Relaxed structures: P-1 Bi4O7(110) on P-3m1 MgI2(01-11)

1 cell of Bi4O7(110) on 2 of MgI2(01-11), with [001] along [1-213]; the film is strained by +3.0% and −3.4% in the plane and +0.6% along its normal. The learned potential PET-MAD placed the film on the substrate, for up to three pairs of terminations. DFT then relaxed up to 6 Å on each side of the interface, with the rest of the substrate held and the rest of the film rigid, and the same atoms of each slab alone.

The interface (40 Bi, 24 I, 12 Mg and 70 O atoms), relaxed in r2SCAN+rVV10:
146
Lattice="-2.0777 7.7549 0 -8.3107 0 0 0 0 60.48" pbc="T T F"
I -6.237 2.496 7.598
I -2.082 2.496 7.598
Mg -8.316 0.804 8.41
Mg -4.161 0.804 8.41
I -8.312 6.412 8.494
I -4.156 6.412 8.494
I -8.308 0.995 11.23
I -4.153 0.995 11.23
Mg -8.31 6.682 11.392
Mg -4.155 6.682 11.392
I -6.231 4.665 11.674
I -2.076 4.665 11.674
I -8.311 7.042 14.292
I -4.155 7.042 14.292
Mg -6.233 5.01 14.582
Mg -2.078 5.01 14.582
I -8.311 2.978 14.872
I -4.155 2.978 14.872
I -6.233 5.372 17.48
I -2.078 5.372 17.48
Mg -8.311 3.34 17.77
Mg -4.155 3.34 17.77
I -6.233 1.308 18.06
I -2.078 1.308 18.06
I -8.308 3.692 20.692
I -4.164 3.686 20.695
Mg -6.245 1.67 20.971
Mg -2.074 1.662 20.954
I -6.255 7.362 21.132
I -2.07 7.36 21.19
I -2.062 1.965 23.835
I -6.245 1.944 23.946
Mg -6.288 7.567 23.935
Mg -2.132 7.591 24.043
I -8.364 5.823 24.717
I -4.239 5.883 24.669
Bi -3.726 2.98 26.993
O -2.329 1.619 27.648
O -2.998 4.777 27.613
Bi -5.928 0.276 28.096
O -7.754 1.407 28.287
Bi -7.427 4.401 28.327
O -8.95 6.083 28.446
O -6.256 6.247 28.373
O -5.105 2.657 28.536
Bi -1.191 1.45 29.382
O -3.578 7.094 29.396
O -1.02 3.635 29.501
Bi -2.337 5.386 29.457
O -5.456 0.27 30.121
O -6.75 4.452 30.328
Bi -5.637 6.523 30.374
O -3.926 4.617 30.544
O -2.909 1.524 30.608
Bi -4.792 2.606 30.71
O -8.458 1.365 31.169
O -9.836 5.911 31.304
Bi -8.245 4.004 31.985
Bi -6.922 0.047 32.096
O -7.485 5.905 32.783
O -6.734 2.674 32.916
Bi -2.064 1.401 33.3
O -3.906 2.587 33.419
Bi -3.223 5.257 33.531
O -5.105 7.228 33.487
O -2.178 7.274 33.659
O -1.418 3.889 33.888
O -5.863 0.427 34.56
Bi -5.62 2.578 34.643
Bi -6.662 6.458 34.646
O -5.382 4.73 34.73
O -1.516 1.261 35.408
O -2.834 5.645 35.637
O -8.211 5.675 35.809
Bi -10.103 7.664 35.767
O -7.338 2.571 35.865
Bi -9.181 3.755 35.998
O -4.519 2.484 36.378
O -5.836 7.009 36.51
Bi -4.345 5.126 37.211
Bi -2.974 1.155 37.342
O -3.551 7.019 38.045
O -2.8 3.787 38.178
Bi -6.441 2.515 38.561
O -7.404 0.586 38.748
O -8.282 3.701 38.681
Bi -7.6 6.37 38.792
O -4.477 0.633 38.92
O -5.794 5.003 39.149
O -1.929 1.541 39.821
Bi -1.686 3.692 39.904
Bi -2.728 7.571 39.908
O -9.759 5.844 39.991
O -5.893 2.374 40.67
O -7.211 6.758 40.898
Bi -4.091 1.023 41.028
O -3.404 3.684 41.127
O -4.277 6.789 41.07
Bi -5.247 4.869 41.259
O -8.895 3.597 41.64
O -8.135 0.367 41.771
Bi -8.721 6.239 42.473
Bi -7.351 2.269 42.603
O -5.85 0.378 43.306
O -7.177 4.901 43.439
Bi -2.507 3.628 43.823
O -4.348 4.814 43.942
O -3.47 1.7 44.01
Bi -3.666 7.484 44.054
O -0.543 1.746 44.182
O -1.86 6.117 44.411
O -6.305 2.655 45.083
Bi -5.027 0.93 45.169
Bi -6.063 4.806 45.166
O -5.825 6.957 45.253
O -1.958 3.488 45.932
O -1.199 0.117 46.16
O -6.576 0.147 46.332
Bi -8.468 2.136 46.29
O -7.781 4.798 46.388
Bi -9.624 5.982 46.521
O -4.961 4.711 46.901
O -4.201 1.481 47.033
Bi -4.771 7.343 47.728
Bi -3.445 3.377 47.832
O -1.876 1.488 48.538
O -3.203 6.002 48.605
Bi -6.901 4.783 49.156
O -8.772 5.892 49.249
O -7.771 2.773 49.29
Bi -6.053 0.852 49.461
O -4.954 2.949 49.496
O -6.239 7.127 49.714
O -2.354 3.74 50.301
O -8.134 0.282 50.429
Bi -1.036 2.005 50.387
Bi -2.204 5.924 50.422
O -6.632 4.755 51.346
O -2.723 1.323 51.425
O -3.989 5.902 51.439
O -5.424 1.144 51.462
Bi -4.265 3.004 51.491
Bi -5.755 7.122 51.741
O -8.662 2.608 52.246
O -9.461 5.741 52.21
Bi -8.027 4.439 52.87

The slab of P-3m1 MgI2(01-11) alone (24 I and 12 Mg atoms), relaxed in r2SCAN+rVV10:
36
Lattice="-2.0777 7.7549 0 -8.3107 0 0 0 0 30.24" pbc="T T F"
I -6.237 2.496 6.544
I -2.082 2.496 6.544
Mg -8.316 0.804 7.356
Mg -4.161 0.804 7.356
I -8.312 6.412 7.44
I -4.156 6.412 7.44
I -8.308 0.995 10.176
I -4.153 0.995 10.176
Mg -8.31 6.682 10.338
Mg -4.155 6.682 10.338
I -6.231 4.665 10.62
I -2.076 4.665 10.62
I -8.311 7.042 13.238
I -4.155 7.042 13.238
Mg -6.233 5.01 13.528
Mg -2.078 5.01 13.528
I -8.311 2.978 13.818
I -4.155 2.978 13.818
I -6.233 5.372 16.426
I -2.078 5.372 16.426
Mg -8.311 3.34 16.716
Mg -4.155 3.34 16.716
I -6.233 1.308 17.005
I -2.078 1.308 17.005
I -8.311 3.68 19.621
I -4.155 3.679 19.621
Mg -6.236 1.664 19.912
Mg -2.08 1.664 19.912
I -2.079 7.349 20.071
I -6.235 7.35 20.068
I -6.234 1.944 22.804
I -2.078 1.944 22.804
Mg -6.237 7.554 22.888
Mg -2.082 7.554 22.89
I -8.312 5.857 23.695
I -4.157 5.857 23.696

The strained slab of P-1 Bi4O7(110) alone (40 Bi and 70 O atoms), relaxed in r2SCAN+rVV10:
110
Lattice="-2.0777 7.7549 0 -8.3107 0 0 0 0 40.32" pbc="T T F"
Bi -3.668 2.961 7.204
O -3.032 4.782 7.839
O -2.259 1.648 7.887
Bi -5.941 0.278 8.34
Bi -7.446 4.393 8.593
O -6.277 6.249 8.63
O -7.701 1.485 8.652
O -5.052 2.623 8.733
O -8.972 6.08 8.664
O -3.584 7.107 9.633
Bi -1.188 1.46 9.655
Bi -2.355 5.394 9.687
O -1.036 3.65 9.753
O -5.46 0.265 10.361
O -6.75 4.439 10.577
Bi -5.647 6.535 10.62
O -2.926 1.514 10.844
O -3.933 4.614 10.773
Bi -4.801 2.606 10.926
O -8.504 1.36 11.467
O -9.848 5.924 11.536
Bi -8.257 4.013 12.248
Bi -6.938 0.051 12.349
O -7.498 5.911 13.036
O -6.747 2.679 13.168
Bi -2.077 1.406 13.552
O -3.918 2.592 13.671
O -5.118 7.233 13.739
Bi -3.236 5.262 13.783
O -2.191 7.279 13.912
O -1.43 3.894 14.14
O -5.876 0.432 14.812
Bi -5.633 2.584 14.895
Bi -6.675 6.463 14.899
O -5.395 4.735 14.982
O -1.529 1.266 15.661
O -2.847 5.65 15.889
Bi -10.116 7.669 16.019
O -7.351 2.576 16.118
O -8.224 5.68 16.061
Bi -9.194 3.76 16.25
O -4.531 2.489 16.631
O -5.849 7.014 16.762
Bi -4.357 5.131 17.464
Bi -2.987 1.16 17.594
O -3.564 7.024 18.297
O -2.813 3.793 18.43
Bi -6.454 2.52 18.814
O -8.295 3.706 18.933
O -7.417 0.592 19.001
Bi -7.613 6.375 19.045
O -4.49 0.638 19.173
O -5.807 5.008 19.402
O -1.942 1.546 20.074
Bi -1.699 3.697 20.157
O -9.772 5.849 20.244
Bi -2.741 7.577 20.16
O -5.905 2.379 20.922
O -7.224 6.764 21.151
Bi -4.104 1.028 21.281
O -4.29 6.794 21.323
O -3.417 3.69 21.379
Bi -5.26 4.874 21.512
O -8.908 3.603 21.892
O -8.148 0.372 22.024
Bi -8.734 6.244 22.725
Bi -7.364 2.274 22.856
O -5.863 0.383 23.559
O -7.19 4.906 23.692
Bi -2.52 3.633 24.075
O -4.361 4.819 24.195
O -3.483 1.705 24.262
Bi -3.679 7.489 24.307
O -0.556 1.751 24.434
O -1.873 6.122 24.663
O -6.318 2.66 25.335
Bi -5.04 0.935 25.422
Bi -6.075 4.811 25.418
O -5.838 6.962 25.506
O -1.971 3.493 26.184
O -1.212 0.122 26.413
Bi -8.481 2.141 26.542
O -6.589 0.152 26.584
O -7.794 4.803 26.641
Bi -9.637 5.987 26.773
O -4.974 4.716 27.154
O -4.214 1.486 27.285
Bi -4.784 7.348 27.981
Bi -3.458 3.382 28.085
O -1.889 1.493 28.79
O -3.215 6.007 28.858
Bi -6.914 4.788 29.408
O -7.784 2.778 29.543
O -8.785 5.897 29.502
Bi -6.066 0.857 29.714
O -4.967 2.954 29.749
O -6.251 7.132 29.966
Bi -1.048 2.01 30.64
O -2.366 3.745 30.553
O -8.147 0.287 30.682
Bi -2.216 5.929 30.675
O -6.645 4.76 31.598
O -5.437 1.149 31.714
O -2.736 1.328 31.677
Bi -4.278 3.009 31.743
O -4.002 5.907 31.692
Bi -5.768 7.127 31.994
O -8.674 2.613 32.498
O -9.474 5.746 32.463
Bi -8.04 4.445 33.122
